Relaxed surfaces of MgGeAs2 (I-42d)

Miller indices refer to the conventional cell with roughly a = 6.0 Å, c = 10.9 Å. A slab's termination, or an adsorbate's site, needn't be the most stable one. Unless it was free, the lattice is the bulk crystal's, which may come from another functional.

A (110) slab with H added as an adsorbate (8 As, 4 Ge, 1 H and 4 Mg atoms, net moment 1 μB), relaxed in RPBE with the first 8 atoms held:
17
Lattice="7.1336 0 0 -1.9646 6.8578 0 0 0 20.9656" pbc="T T F"
As 2.84 6.125 5.59
As -0.04 2.464 5.942
Mg 2.371 3.644 6.439
Ge 6.82 0.054 6.512
Mg 1.865 6.788 8.023
Ge -0.893 3.35 8.098
As -0.697 5.857 8.069
As 3.867 2.573 8.308
As 0.307 2.601 10.176
Mg -1.774 6.808 10.342
Ge 2.705 3.365 10.395
As 2.844 5.873 10.362
Mg 5.858 3.432 12.107
Ge 1.767 6.851 12.391
As -0.511 5.896 12.523
As 3.459 2.477 12.608
H -1.105 6.69 13.684

A (110) slab with H added as an adsorbate (8 As, 4 Ge, 1 H and 4 Mg atoms, net moment 1 μB), relaxed in RPBE with the first 8 atoms held:
17
Lattice="7.1336 0 0 -1.9646 6.8578 0 0 0 20.9656" pbc="T T F"
As 2.84 6.125 5.59
As -0.04 2.464 5.942
Mg 2.371 3.644 6.439
Ge 6.82 0.054 6.512
Mg 1.865 6.788 8.023
Ge -0.893 3.35 8.098
As -0.697 5.857 8.069
As 3.867 2.573 8.308
As 0.319 2.596 10.17
As 2.859 5.837 10.314
Ge 2.723 3.344 10.411
Mg -1.768 6.776 10.378
Mg 5.887 3.405 12.146
Ge 1.721 6.819 12.308
As -0.527 5.892 12.528
As 3.477 2.432 12.599
H 2.563 6.407 13.561

A (110) slab with H added as an adsorbate (8 As, 4 Ge, 1 H and 4 Mg atoms, net moment 1 μB), relaxed in RPBE with the first 8 atoms held:
17
Lattice="7.1336 0 0 -1.9646 6.8578 0 0 0 20.9656" pbc="T T F"
As 2.84 6.125 5.59
As -0.04 2.464 5.942
Mg 2.371 3.644 6.439
Ge 6.82 0.054 6.512
Mg 1.865 6.788 8.023
Ge -0.893 3.35 8.098
As -0.697 5.857 8.069
As 3.867 2.573 8.308
As 0.453 2.431 10.024
Ge 2.806 3.367 10.408
As 2.769 5.853 10.375
Mg -1.77 6.565 10.554
H -0.104 3.396 11.118
Ge 1.496 6.672 12.411
As 3.315 2.333 12.603
Mg 5.549 3.681 12.608
As -0.826 6.112 12.962

A (110) slab (8 As, 4 Ge and 4 Mg atoms), relaxed in RPBE with the first 8 atoms held:
16
Lattice="7.1336 0 0 -1.9646 6.8578 0 0 0 20.9656" pbc="T T F"
As 2.84 6.125 5.59
As -0.04 2.464 5.942
Mg 2.371 3.644 6.439
Ge 6.82 0.054 6.512
Mg 1.865 6.788 8.023
Ge -0.893 3.35 8.098
As -0.697 5.857 8.069
As 3.867 2.573 8.308
As 0.298 2.569 10.157
Ge 2.673 3.347 10.368
As 2.859 5.853 10.4
Mg -1.712 6.782 10.444
Ge 3.24 0.047 11.959
Mg 5.939 3.637 12.029
As 3.526 2.455 12.523
As -0.741 6.119 12.879

A (102) slab with H added as an adsorbate (16 As, 8 Ge, 1 H and 8 Mg atoms, net moment 1 μB), relaxed in RPBE with the first 16 atoms held:
33
Lattice="6.0724 0 0 0 16.6525 0 0 0 20.7502" pbc="T T F"
As 4.604 2.254 5.585
As 4.828 6.205 5.75
As 4.248 14.533 5.751
As 4.508 10.156 5.914
Mg 5.736 16.577 6.442
Ge 5.766 4.043 6.536
Mg 5.765 12.523 6.455
Ge 5.83 8.234 6.657
Mg 3.253 1.934 7.926
Mg 3.12 6.098 7.878
Ge 3.123 10.362 7.986
Ge 3.288 14.451 7.983
As 1.66 8.301 8.149
As 1.764 12.424 8.129
As 1.503 4.007 8.189
As 1.693 16.41 8.162
As 4.809 1.776 10.146
As 4.683 5.843 10.057
As 4.493 10.09 10.076
As 4.753 14.337 10.066
Ge 0.158 16.365 10.141
Ge 0.124 3.85 10.292
Mg 0.211 12.106 10.336
Mg 0.126 8.025 10.396
Ge 2.808 5.958 11.606
Ge 2.642 10.032 11.685
Mg 2.757 13.867 11.742
Mg 2.793 1.96 11.807
As 1.627 16.254 12.153
As 1.431 4.107 12.416
As 1.808 7.935 12.586
As 1.472 11.826 12.709
H 0.521 16.306 13.21

A (102) slab with H added as an adsorbate (16 As, 8 Ge, 1 H and 8 Mg atoms, net moment 0.4 μB), relaxed in RPBE with the first 16 atoms held:
33
Lattice="6.0724 0 0 0 16.6525 0 0 0 20.7502" pbc="T T F"
As 4.604 2.254 5.585
As 4.828 6.205 5.75
As 4.248 14.533 5.751
As 4.508 10.156 5.914
Mg 5.736 16.577 6.442
Ge 5.766 4.043 6.536
Mg 5.765 12.523 6.455
Ge 5.83 8.234 6.657
Mg 3.253 1.934 7.926
Mg 3.12 6.098 7.878
Ge 3.123 10.362 7.986
Ge 3.288 14.451 7.983
As 1.66 8.301 8.149
As 1.764 12.424 8.129
As 1.503 4.007 8.189
As 1.693 16.41 8.162
As 4.82 1.817 10.14
As 4.61 5.855 10.078
As 4.503 10.121 10.059
As 4.726 14.413 10.077
Ge 0.238 16.402 10.239
Ge 0.122 3.915 10.301
Mg 0.186 12.185 10.34
Mg 0.081 8.005 10.389
Ge 2.665 10.051 11.704
Mg 2.734 1.753 11.796
Mg 2.691 14.128 11.771
Ge 3.078 5.875 12.03
As 1.443 4.026 12.374
As 1.294 16.283 12.418
As 1.736 7.967 12.522
As 1.517 11.891 12.651
H 3.98 5.722 13.298

A (102) slab with H added as an adsorbate (16 As, 8 Ge, 1 H and 8 Mg atoms, net moment 1 μB), relaxed in RPBE with the first 16 atoms held:
33
Lattice="6.0724 0 0 0 16.6525 0 0 0 20.7502" pbc="T T F"
As 4.604 2.254 5.585
As 4.828 6.205 5.75
As 4.248 14.533 5.751
As 4.508 10.156 5.914
Mg 5.736 16.577 6.442
Ge 5.766 4.043 6.536
Mg 5.765 12.523 6.455
Ge 5.83 8.234 6.657
Mg 3.253 1.934 7.926
Mg 3.12 6.098 7.878
Ge 3.123 10.362 7.986
Ge 3.288 14.451 7.983
As 1.66 8.301 8.149
As 1.764 12.424 8.129
As 1.503 4.007 8.189
As 1.693 16.41 8.162
As 4.546 10.167 10.049
As 4.798 1.755 10.137
As 4.568 5.729 10.135
As 4.744 14.399 10.078
Mg 5.982 7.939 10.218
Ge 0.121 3.832 10.284
Mg 0.244 12.232 10.344
Ge 0.24 16.382 10.259
Ge 2.771 10.23 11.72
Mg 2.709 1.63 11.829
Mg 2.738 14.27 11.815
As 1.893 7.919 12.052
Ge 3.22 5.664 12.225
As 1.425 3.932 12.406
As 1.182 16.25 12.49
As 1.612 11.963 12.73
H 1.296 8.072 13.453

A (102) slab (16 As, 8 Ge and 8 Mg atoms), relaxed in RPBE with the first 16 atoms held:
32
Lattice="6.0724 0 0 0 16.6525 0 0 0 20.7502" pbc="T T F"
As 4.604 2.254 5.585
As 4.828 6.205 5.75
As 4.248 14.533 5.751
As 4.508 10.156 5.914
Mg 5.736 16.577 6.442
Ge 5.766 4.043 6.536
Mg 5.765 12.523 6.455
Ge 5.83 8.234 6.657
Mg 3.253 1.934 7.926
Mg 3.12 6.098 7.878
Ge 3.123 10.362 7.986
Ge 3.288 14.451 7.983
As 1.66 8.301 8.149
As 1.764 12.424 8.129
As 1.503 4.007 8.189
As 1.693 16.41 8.162
As 4.796 1.752 10.131
As 4.702 5.865 10.096
As 4.535 10.152 10.06
As 4.729 14.416 10.084
Ge 0.089 3.808 10.257
Mg 0.202 12.229 10.317
Ge 0.252 16.375 10.266
Mg 0.089 8.068 10.377
Ge 2.806 5.939 11.592
Ge 2.732 10.121 11.712
Mg 2.718 1.661 11.814
Mg 2.688 14.238 11.797
As 1.461 4.038 12.331
As 1.806 7.963 12.51
As 1.208 16.289 12.495
As 1.552 11.905 12.652
